Relaxed crystal structures

CsPd2As2 (P4/mmm), no spin, relaxed in r2SCAN:
{"group": "P4/mmm", "cell": {"a": 4.376, "c": 6.764}, "sites": [["Cs", "1a", 0, 0, 0], ["Pd", "2e", 0, 0.5, 0.5], ["As", "2h", 0.5, 0.5, 0.3134]]}

MgPd (P4/mmm), relaxed in PBE:
{"group": "P4/mmm", "cell": {"a": 3.068, "c": 3.434}, "sites": [["Pd", "1a", 0, 0, 0], ["Mg", "1d", 0.5, 0.5, 0.5]]}

Pd2ZnAl (P4/mmm), relaxed in r2SCAN:
{"group": "P4/mmm", "cell": {"a": 3.019, "c": 6.171}, "sites": [["Al", "1a", 0, 0, 0], ["Zn", "1b", 0, 0, 0.5], ["Pd", "2h", 0.5, 0.5, 0.2426]]}

Pd3Zn2Al (P4/mmm), relaxed in r2SCAN:
{"group": "P4/mmm", "cell": {"a": 2.932, "c": 9.792}, "sites": [["Al", "1a", 0, 0, 0], ["Zn", "2g", 0, 0, 0.3337], ["Pd", "2h", 0.5, 0.5, 0.1609], ["Pd", "1d", 0.5, 0.5, 0.5]]}

Pd2CuZn (P4/mmm), no spin, relaxed in r2SCAN:
{"group": "P4/mmm", "cell": {"a": 3.006, "c": 5.982}, "sites": [["Cu", "1a", 0, 0, 0], ["Zn", "1b", 0, 0, 0.5], ["Pd", "2h", 0.5, 0.5, 0.2498]]}

Pd4CuZn3 (P4/mmm), no spin, relaxed in r2SCAN:
{"group": "P4/mmm", "cell": {"a": 2.923, "c": 12.851}, "sites": [["Cu", "1a", 0, 0, 0], ["Zn", "1b", 0, 0, 0.5], ["Zn", "2g", 0, 0, 0.2447], ["Pd", "2h", 0.5, 0.5, 0.1233], ["Pd", "2h", 0.5, 0.5, 0.3728]]}

Pd3CuZn2 (P4/mmm), relaxed in r2SCAN:
{"group": "P4/mmm", "cell": {"a": 3.04, "c": 8.855}, "sites": [["Cu", "1a", 0, 0, 0], ["Zn", "2g", 0, 0, 0.328], ["Pd", "2h", 0.5, 0.5, 0.1653], ["Pd", "1d", 0.5, 0.5, 0.5]]}

LiPd4Zn3 (P4/mmm), no spin, relaxed in r2SCAN:
{"group": "P4/mmm", "cell": {"a": 3.047, "c": 11.782}, "sites": [["Li", "1a", 0, 0, 0], ["Zn", "1b", 0, 0, 0.5], ["Zn", "2g", 0, 0, 0.2447], ["Pd", "2h", 0.5, 0.5, 0.1232], ["Pd", "2h", 0.5, 0.5, 0.3739]]}

LiPd5Zn4 (P4/mmm), relaxed in r2SCAN:
{"group": "P4/mmm", "cell": {"a": 2.927, "c": 16.023}, "sites": [["Li", "1a", 0, 0, 0], ["Zn", "2g", 0, 0, 0.1933], ["Zn", "2g", 0, 0, 0.3977], ["Pd", "2h", 0.5, 0.5, 0.0966], ["Pd", "2h", 0.5, 0.5, 0.2957], ["Pd", "1d", 0.5, 0.5, 0.5]]}

LiPd4Cd3 (P4/mmm), no spin, relaxed in r2SCAN:
{"group": "P4/mmm", "cell": {"a": 3.067, "c": 13.587}, "sites": [["Li", "1a", 0, 0, 0], ["Cd", "1b", 0, 0, 0.5], ["Cd", "2g", 0, 0, 0.235], ["Pd", "2h", 0.5, 0.5, 0.1058], ["Pd", "2h", 0.5, 0.5, 0.3671]]}

Pd4Zn3Al (P4/mmm), relaxed in r2SCAN:
{"group": "P4/mmm", "cell": {"a": 2.905, "c": 13.278}, "sites": [["Al", "1a", 0, 0, 0], ["Zn", "1b", 0, 0, 0.5], ["Zn", "2g", 0, 0, 0.2505], ["Pd", "2h", 0.5, 0.5, 0.1206], ["Pd", "2h", 0.5, 0.5, 0.375]]}
